Relaxed structures: I4/mmm Na4OI2(001) on Pnma YCuS2(100)

6 cells of Na4OI2(001) on 5 of YCuS2(100), with [2-10] along [02-1]; the film is strained by +0.9% and −4.5% in the plane and +1.4% along its normal. The learned potential PET-MAD placed the film on the substrate, for up to three pairs of terminations. DFT then relaxed up to 6 Å on each side of the interface, with the rest of the substrate held and the rest of the film rigid, and the same atoms of each slab alone.

The interface (30 Cu, 36 I, 72 Na, 18 O, 60 S and 30 Y atoms), relaxed in r2SCAN+rVV10:
246
Lattice="-7.8602 6.2292 0 -3.9301 -12.4583 0 0 0 56" pbc="T T F"
S -8.839 -7.745 6.716
S -4.909 -7.745 6.716
S -8.839 -1.516 6.716
S -4.909 -1.516 6.716
S -0.979 -1.516 6.716
Y -10.805 -6.415 7.772
Y -6.875 -6.415 7.772
Y -2.945 -6.415 7.772
Y -6.875 -0.186 7.772
Y -2.945 -0.186 7.772
Cu -4.9 -8.601 8.82
Cu -8.83 -2.372 8.82
Cu -4.9 -2.372 8.82
Cu -0.97 -2.372 8.82
Cu -4.9 3.857 8.82
S -4.913 -10.948 8.923
S -8.843 -4.719 8.923
S -4.913 -4.719 8.923
S -8.843 1.51 8.923
S -4.913 1.51 8.923
S -6.875 -7.816 10.033
S -2.945 -7.816 10.033
Cu -10.807 -3.919 10.047
Cu -6.877 -3.919 10.047
Cu -2.947 -3.919 10.047
S -6.875 -1.587 10.033
S -2.945 -1.587 10.033
Cu -6.877 2.311 10.047
Cu -2.947 2.311 10.047
S -6.875 4.642 10.033
Y -8.842 -6.251 11.256
Y -4.912 -6.251 11.256
Y -8.842 -0.022 11.256
Y -4.912 -0.022 11.256
Y -0.982 -0.022 11.256
S -10.808 -4.738 12.189
S -6.878 -4.738 12.189
S -2.948 -4.738 12.189
S -6.878 1.491 12.189
S -2.948 1.491 12.189
S -8.843 -7.852 13.42
S -4.913 -7.852 13.42
S -8.843 -1.623 13.42
S -4.913 -1.623 13.42
S -0.983 -1.623 13.42
Y -6.878 -9.372 14.36
Y -10.808 -3.143 14.36
Y -6.878 -3.143 14.36
Y -2.948 -3.143 14.36
Y -6.878 3.086 14.36
Cu -8.843 -6.995 15.536
Cu -4.913 -6.995 15.536
Cu -8.843 -0.766 15.536
Cu -4.913 -0.766 15.536
Cu -0.982 -0.766 15.536
S -4.913 -10.888 15.64
S -8.843 -4.659 15.64
S -4.913 -4.659 15.64
S -8.843 1.57 15.64
S -4.913 1.57 15.64
S -6.878 -7.799 16.668
S -2.948 -7.799 16.668
S -6.878 -1.57 16.668
S -2.948 -1.57 16.668
S -6.878 4.659 16.668
Cu -10.808 -5.463 16.772
Cu -6.878 -5.463 16.772
Cu -2.948 -5.463 16.772
Cu -6.878 0.766 16.772
Cu -2.948 0.766 16.772
Y -4.913 -9.316 17.947
Y -8.843 -3.086 17.947
Y -4.913 -3.086 17.947
Y -0.983 -3.086 17.947
Y -4.913 3.143 17.947
S -10.808 -4.606 18.888
S -6.878 -4.606 18.888
S -2.948 -4.606 18.888
S -6.878 1.623 18.888
S -2.948 1.623 18.888
S -8.843 -7.721 20.118
S -4.913 -7.721 20.118
S -8.843 -1.491 20.118
S -4.913 -1.491 20.118
S -0.983 -1.491 20.118
Y -10.806 -6.206 21.024
Y -6.864 -6.202 21.048
Y -2.948 0.017 21.029
Y -2.953 -6.196 21.066
Y -6.886 0.018 21.052
S -4.924 -10.836 22.197
S -8.836 -4.596 22.19
S -4.9 1.615 22.229
Cu -8.841 -8.505 22.263
Cu -4.908 -8.493 22.274
S -4.915 -4.659 22.309
Cu -8.823 -2.252 22.278
Cu -4.929 -2.311 22.261
Cu -0.992 -2.291 22.261
S -8.846 1.602 22.301
Cu -10.818 -3.796 23.314
Cu -6.856 -10.044 23.424
S -6.887 -7.729 23.399
S -2.924 -7.694 23.421
Cu -6.874 -3.847 23.411
Cu -2.992 -3.834 23.445
S -6.88 -1.49 23.443
S -2.943 -1.495 23.388
Cu -6.844 2.386 23.397
S -6.888 4.723 23.397
Y -8.888 -6.008 24.439
Y -4.871 0.208 24.479
Y -0.97 0.223 24.466
Y -8.834 0.258 24.625
Y -4.925 -6.119 24.676
S -10.82 -4.582 25.433
S -6.941 -4.721 25.518
S -6.798 1.608 25.538
S -2.913 1.562 25.54
S -2.984 -4.609 25.58
I -4.752 -7.643 27.621
I -2.721 -1.439 28.226
Na -5.702 -10.781 28.508
Na -3.715 -4.541 28.514
I -8.682 0.398 28.463
Na -9.686 -2.646 28.616
I -4.706 2.763 28.596
Na -7.661 3.593 28.625
Na -7.568 -6.585 28.658
I -10.573 -5.747 28.672
I -6.649 -3.438 28.703
Na -5.677 -0.363 28.696
O -5.68 -10.803 30.862
Na -6.673 -8.747 30.909
Na -9.606 -7.72 30.899
O -7.595 -6.667 30.921
Na -2.747 -6.674 30.876
Na -5.69 -5.546 30.936
Na -8.622 -4.59 30.933
O -3.705 -4.602 30.865
Na -1.754 -3.591 30.891
O -9.671 -2.52 30.902
Na -4.669 -2.488 30.898
Na -7.663 -1.478 30.905
Na -0.811 -0.468 30.855
O -5.669 -0.416 30.939
Na -3.719 0.648 30.881
Na -6.657 1.644 30.94
O -7.678 3.686 30.91
Na -3.699 -9.876 30.961
Na -5.684 -10.821 33.183
Na -7.649 -6.668 33.183
Na -3.719 -4.591 33.183
Na -9.614 -2.515 33.183
Na -5.684 -0.439 33.183
Na -7.649 3.714 33.183
I -4.701 -7.707 33.36
I -10.596 -5.63 33.36
I -6.666 -3.554 33.36
I -2.736 -1.478 33.36
I -8.631 0.599 33.36
I -4.701 2.675 33.36
I -5.682 -10.821 36.438
I -7.647 -6.668 36.438
I -3.717 -4.591 36.438
I -9.612 -2.515 36.438
I -5.682 -0.439 36.438
I -7.647 3.714 36.438
Na -4.701 -7.706 36.614
Na -10.596 -5.629 36.614
Na -6.666 -3.553 36.614
Na -2.736 -1.476 36.614
Na -8.631 0.6 36.614
Na -4.701 2.676 36.614
Na -3.72 -9.783 38.892
Na -6.666 -8.743 38.893
Na -9.615 -7.706 38.892
O -4.701 -7.706 38.893
Na -2.736 -6.667 38.893
O -10.596 -5.63 38.893
Na -5.685 -5.63 38.892
Na -8.631 -4.591 38.893
O -6.666 -3.553 38.893
Na -1.755 -3.554 38.892
Na -4.701 -2.514 38.893
Na -7.65 -1.477 38.892
O -2.736 -1.477 38.893
Na -0.771 -0.438 38.893
O -8.631 0.599 38.893
Na -3.72 0.599 38.892
Na -6.666 1.639 38.893
O -4.701 2.676 38.893
Na -4.701 -7.706 41.171
Na -10.596 -5.63 41.171
Na -6.666 -3.553 41.171
Na -2.736 -1.477 41.171
Na -8.631 0.6 41.171
Na -4.701 2.676 41.171
I -5.683 -10.821 41.348
I -7.648 -6.669 41.348
I -3.718 -4.592 41.348
I -9.613 -2.516 41.348
I -5.683 -0.44 41.348
I -7.648 3.713 41.348
I -4.7 -7.706 44.426
I -10.595 -5.63 44.426
I -6.665 -3.553 44.426
I -2.735 -1.477 44.426
I -8.63 0.6 44.426
I -4.7 2.676 44.426
Na -5.684 -10.82 44.602
Na -7.649 -6.668 44.602
Na -3.719 -4.591 44.602
Na -9.614 -2.515 44.602
Na -5.684 -0.438 44.602
Na -7.649 3.715 44.602
O -5.676 -10.818 46.864
Na -3.71 -9.777 46.872
Na -6.674 -8.749 46.87
Na -9.605 -7.701 46.872
O -7.641 -6.665 46.864
Na -2.744 -6.673 46.87
Na -5.675 -5.624 46.872
Na -8.639 -4.596 46.87
O -3.711 -4.589 46.864
Na -1.745 -3.548 46.872
O -9.606 -2.512 46.864
Na -4.709 -2.52 46.87
Na -7.64 -1.472 46.872
O -5.676 -0.436 46.864
Na -0.779 -0.443 46.87
Na -3.71 0.605 46.872
Na -6.674 1.633 46.87
O -7.641 3.717 46.864
Na -5.682 -10.824 49.118
Na -7.647 -6.671 49.118
Na -3.717 -4.595 49.118
Na -9.612 -2.518 49.118
Na -5.682 -0.442 49.118
Na -7.647 3.711 49.118
I -4.701 -7.709 49.337
I -10.596 -5.633 49.337
I -6.666 -3.557 49.337
I -2.736 -1.48 49.337
I -8.631 0.596 49.337
I -4.701 2.672 49.337

The strained slab of I4/mmm Na4OI2(001) alone (36 I, 72 Na and 18 O atoms), relaxed in r2SCAN+rVV10:
126
Lattice="-7.8602 6.2292 0 -3.9301 -12.4583 0 0 0 34.56" pbc="T T F"
I -4.7 -7.702 6.837
I -10.595 -5.625 6.837
I -6.665 -3.549 6.837
I -2.735 -1.472 6.837
I -8.63 0.604 6.837
I -4.7 2.68 6.837
Na -5.682 -10.814 7.063
Na -7.647 -6.661 7.063
Na -3.717 -4.585 7.063
Na -9.612 -2.508 7.063
Na -5.682 -0.432 7.063
Na -7.647 3.721 7.063
O -5.681 -10.811 9.311
Na -3.714 -9.773 9.308
Na -6.667 -8.736 9.305
Na -9.61 -7.697 9.308
O -7.646 -6.658 9.311
Na -2.737 -6.66 9.305
Na -5.679 -5.62 9.308
Na -8.632 -4.583 9.305
O -3.716 -4.582 9.311
Na -1.749 -3.544 9.308
O -9.611 -2.505 9.311
Na -4.702 -2.507 9.305
Na -7.644 -1.468 9.308
O -5.681 -0.429 9.311
Na -0.772 -0.43 9.305
Na -3.714 0.609 9.308
Na -6.667 1.646 9.305
O -7.646 3.724 9.311
Na -5.682 -10.812 11.569
Na -7.647 -6.659 11.569
Na -3.717 -4.583 11.569
Na -9.612 -2.506 11.569
Na -5.682 -0.43 11.569
Na -7.647 3.723 11.569
I -4.699 -7.698 11.746
I -10.594 -5.622 11.746
I -6.664 -3.545 11.746
I -2.734 -1.469 11.746
I -8.629 0.607 11.746
I -4.699 2.684 11.746
I -5.681 -10.812 14.824
I -7.646 -6.659 14.824
I -3.716 -4.583 14.824
I -9.611 -2.506 14.824
I -5.681 -0.43 14.824
I -7.646 3.723 14.824
Na -4.7 -7.697 15.001
Na -10.595 -5.621 15.001
Na -6.665 -3.544 15.001
Na -2.735 -1.468 15.001
Na -8.63 0.609 15.001
Na -4.7 2.685 15.001
Na -3.718 -9.774 17.279
Na -6.665 -8.735 17.279
Na -9.613 -7.698 17.279
O -4.7 -7.697 17.279
Na -2.734 -6.658 17.279
O -10.595 -5.621 17.279
Na -5.683 -5.622 17.279
Na -8.63 -4.582 17.279
O -6.665 -3.545 17.279
Na -1.753 -3.545 17.279
Na -4.699 -2.506 17.279
Na -7.648 -1.469 17.279
O -2.735 -1.468 17.279
Na -0.769 -0.429 17.279
O -8.63 0.608 17.279
Na -3.718 0.608 17.279
Na -6.665 1.647 17.279
O -4.7 2.684 17.279
Na -4.7 -7.697 19.557
Na -10.595 -5.621 19.557
Na -6.665 -3.545 19.557
Na -2.735 -1.468 19.557
Na -8.63 0.608 19.557
Na -4.7 2.685 19.557
I -5.682 -10.813 19.734
I -7.647 -6.66 19.734
I -3.717 -4.584 19.734
I -9.612 -2.507 19.734
I -5.682 -0.431 19.734
I -7.647 3.722 19.734
I -4.698 -7.697 22.812
I -10.593 -5.621 22.812
I -6.663 -3.545 22.812
I -2.733 -1.468 22.812
I -8.628 0.608 22.812
I -4.698 2.685 22.812
Na -5.682 -10.812 22.988
Na -7.647 -6.659 22.988
Na -3.717 -4.582 22.988
Na -9.612 -2.506 22.988
Na -5.682 -0.43 22.988
Na -7.647 3.723 22.988
O -5.675 -10.809 25.25
Na -3.708 -9.768 25.259
Na -6.672 -8.74 25.256
Na -9.603 -7.692 25.259
O -7.64 -6.657 25.25
Na -2.742 -6.664 25.256
Na -5.673 -5.616 25.259
Na -8.637 -4.588 25.256
O -3.71 -4.58 25.25
Na -1.743 -3.539 25.259
O -9.605 -2.504 25.25
Na -4.707 -2.511 25.256
Na -7.638 -1.463 25.259
O -5.675 -0.427 25.25
Na -0.777 -0.435 25.256
Na -3.708 0.613 25.259
Na -6.672 1.642 25.256
O -7.64 3.725 25.25
Na -5.68 -10.815 27.504
Na -7.645 -6.663 27.504
Na -3.715 -4.586 27.504
Na -9.61 -2.51 27.504
Na -5.68 -0.433 27.504
Na -7.645 3.719 27.504
I -4.699 -7.701 27.723
I -10.594 -5.624 27.723
I -6.664 -3.548 27.723
I -2.734 -1.472 27.723
I -8.629 0.605 27.723
I -4.699 2.681 27.723
